Relaxed crystal structures

Ti4SnSi3 (P21/m), relaxed in r2SCAN:
{"group": "P2_1/m", "cell": {"a": 5.118, "b": 3.723, "c": 13.547, "beta": 89.91}, "sites": [["Ti", "2e", 0.1174, 0.25, 0.0747], ["Ti", "2e", 0.1324, 0.25, 0.585], ["Ti", "2e", 0.3509, 0.25, 0.8462], ["Ti", "2e", 0.3714, 0.25, 0.3523], ["Sn", "2e", 0.835, 0.25, 0.774], ["Si", "2e", 0.6361, 0.25, 0.0218], ["Si", "2e", 0.6453, 0.25, 0.5201], ["Si", "2e", 0.8261, 0.25, 0.2765]]}

Hf4GeSi3 (P21/m), relaxed in r2SCAN:
{"group": "P2_1/m", "cell": {"a": 5.252, "b": 3.798, "c": 13.806, "beta": 90.09}, "sites": [["Hf", "2e", 0.1241, 0.25, 0.0843], ["Hf", "2e", 0.1267, 0.25, 0.5868], ["Hf", "2e", 0.3683, 0.25, 0.8395], ["Hf", "2e", 0.3739, 0.25, 0.3409], ["Ge", "2e", 0.8519, 0.25, 0.7731], ["Si", "2e", 0.6369, 0.25, 0.0216], ["Si", "2e", 0.6389, 0.25, 0.5211], ["Si", "2e", 0.8516, 0.25, 0.2731]]}

Zr4SnSi3 (P21/m), relaxed in r2SCAN:
{"group": "P2_1/m", "cell": {"a": 5.433, "b": 3.882, "c": 14.434, "beta": 90.08}, "sites": [["Zr", "2e", 0.12, 0.25, 0.0773], ["Zr", "2e", 0.1298, 0.25, 0.585], ["Zr", "2e", 0.3625, 0.25, 0.8439], ["Zr", "2e", 0.3775, 0.25, 0.3493], ["Sn", "2e", 0.8487, 0.25, 0.7723], ["Si", "2e", 0.6309, 0.25, 0.0211], ["Si", "2e", 0.6384, 0.25, 0.5204], ["Si", "2e", 0.8351, 0.25, 0.2753]]}

Zr4GeSi3 (P21/m), relaxed in r2SCAN:
{"group": "P2_1/m", "cell": {"a": 5.339, "b": 3.818, "c": 14.076, "beta": 90.07}, "sites": [["Zr", "2e", 0.1237, 0.25, 0.0849], ["Zr", "2e", 0.1257, 0.25, 0.587], ["Zr", "2e", 0.3707, 0.25, 0.8392], ["Zr", "2e", 0.3749, 0.25, 0.3405], ["Ge", "2e", 0.8556, 0.25, 0.7726], ["Si", "2e", 0.6354, 0.25, 0.0215], ["Si", "2e", 0.6368, 0.25, 0.521], ["Si", "2e", 0.8539, 0.25, 0.2728]]}
